Relaxed surfaces of SrIr2O4 (P21/m)

Miller indices refer to the conventional cell with roughly a = 5.4 Å, b = 6.3 Å, c = 5.8 Å, beta = 108.1°. A slab's termination, or an adsorbate's site, needn't be the most stable one. Unless it was free, the lattice is the bulk crystal's, which may come from another functional.

A (001) slab (8 Ir, 16 O and 4 Sr atoms), relaxed in r2SCAN:
28
Lattice="5.5359 0 0 0 6.3878 0 0 0 26.1847" pbc="T T F"
Sr 4.603 4.791 7.972
O 3.672 0.035 9.385
O 0.928 1.597 9.447
O 3.672 3.158 9.385
O 0.916 4.791 9.367
Ir 5.528 0.01 10.345
Ir 5.528 3.184 10.345
Ir 2.758 4.791 10.291
Ir 2.752 1.597 10.358
O 4.617 1.597 11.291
O 1.847 3.23 11.31
O 4.571 4.791 11.269
O 1.847 6.352 11.31
Sr 0.868 1.597 12.972
Sr 3.029 4.791 13.212
O 2.05 0.036 14.875
O 4.863 1.597 14.916
O 2.05 3.158 14.875
O 4.816 4.791 14.894
Ir 3.905 3.204 15.84
Ir 1.145 4.791 15.827
Ir 3.905 6.378 15.84
Ir 1.139 1.597 15.893
O 2.969 4.791 16.738
O 2.981 1.597 16.818
O 0.226 3.229 16.8
O 0.226 6.352 16.8
Sr 4.83 1.597 18.213

A (10-1) slab (12 Ir, 24 O and 6 Sr atoms), relaxed in r2SCAN:
42
Lattice="6.3878 0 0 0 6.7366 0 0 0 28.9465" pbc="T T F"
O 5.448 1.128 8.219
Ir 4.015 0.186 8.62
Sr 1.241 2.344 8.567
O 6.365 4.422 8.828
O 3.071 4.18 8.87
O 2.175 6.702 8.935
Ir 4.727 4.905 9.817
Ir 1.594 5.01 9.904
O 1.416 3.28 10.942
O 4.696 3.187 10.974
O 3.176 5.324 11.237
O 6.27 5.458 11.197
Sr 4.697 0.748 11.489
Ir 3.074 3.485 12.205
Ir 6.257 3.56 12.228
Sr 1.509 6.157 13.011
O 3.023 1.622 13.177
O 6.307 1.7 13.169
O 4.634 3.732 13.527
O 1.495 3.796 13.515
Ir 4.664 1.879 14.444
Ir 1.47 1.987 14.502
O 1.441 0.133 15.42
O 4.689 0.069 15.431
O 3.113 2.166 15.777
O 6.217 2.243 15.769
Sr 4.703 4.445 15.936
Ir 3.063 0.306 16.719
Ir 6.267 0.381 16.742
Sr 1.503 3.118 17.457
O 3.076 5.144 17.749
O 6.37 5.279 17.71
O 4.61 0.585 18.005
O 1.502 0.679 17.972
Ir 4.788 5.592 19.043
Ir 1.533 5.697 19.13
O 5.369 3.9 20.012
O 3.171 6.18 20.119
O 6.265 6.422 20.077
Ir 0.821 3.68 20.327
Sr 4.435 1.522 20.38
O 2.254 2.738 20.727

A (10-2) slab (16 Ir, 32 O and 8 Sr atoms), relaxed in r2SCAN:
56
Lattice="6.3878 0 0 0 10.9168 0 0 0 26.5458" pbc="T T F"
O 0.07 8.824 8.029
O 3.226 9.165 7.976
O 4.784 1.672 8.545
Ir 3.844 0.068 8.699
Sr 4.628 4.124 8.665
Ir 4.834 8.651 9.046
O 4.824 6.542 9.203
Ir 1.602 8.697 9.177
O 1.585 6.653 9.252
O 2.102 10.585 9.58
Sr 0.44 1.409 9.941
Ir 3.195 6.193 10.45
O 3.245 8.256 10.424
O 0.022 4.047 10.453
O 3.147 4.091 10.508
Ir 0.012 6.185 10.458
O 6.36 8.263 10.488
Sr 4.636 10.027 11.602
Ir 4.782 3.69 11.732
O 4.786 5.739 11.7
O 1.608 5.811 11.726
Ir 1.6 3.753 11.807
O 4.829 1.591 11.946
O 1.619 1.69 12.016
Sr 1.574 8.187 12.378
O 3.231 3.446 13.081
O 6.331 3.426 13.06
Ir 0.014 1.343 13.273
Ir 3.208 1.357 13.272
O 0.037 10.171 13.465
O 3.137 10.191 13.486
Sr 4.768 5.43 14.168
O 4.813 1.009 14.53
O 1.635 1.109 14.6
Ir 4.793 9.864 14.738
O 4.802 7.806 14.82
O 1.593 7.877 14.846
Ir 1.589 9.927 14.814
Sr 1.443 3.589 14.944
O 6.341 9.525 16.038
O 0.051 5.361 16.121
O 3.166 5.354 16.057
Ir 0.001 7.423 16.096
Ir 3.205 7.431 16.087
O 3.216 9.569 16.092
Sr 3.634 1.291 16.604
O 5.296 3.031 16.966
O 4.779 6.963 17.294
O 1.63 7.075 17.343
Ir 4.796 4.919 17.369
Ir 1.64 4.965 17.5
Ir 0.65 2.632 17.847
Sr 1.434 9.492 17.881
O 1.59 1.028 18.001
O 3.263 4.792 18.517
O 0.032 4.452 18.57
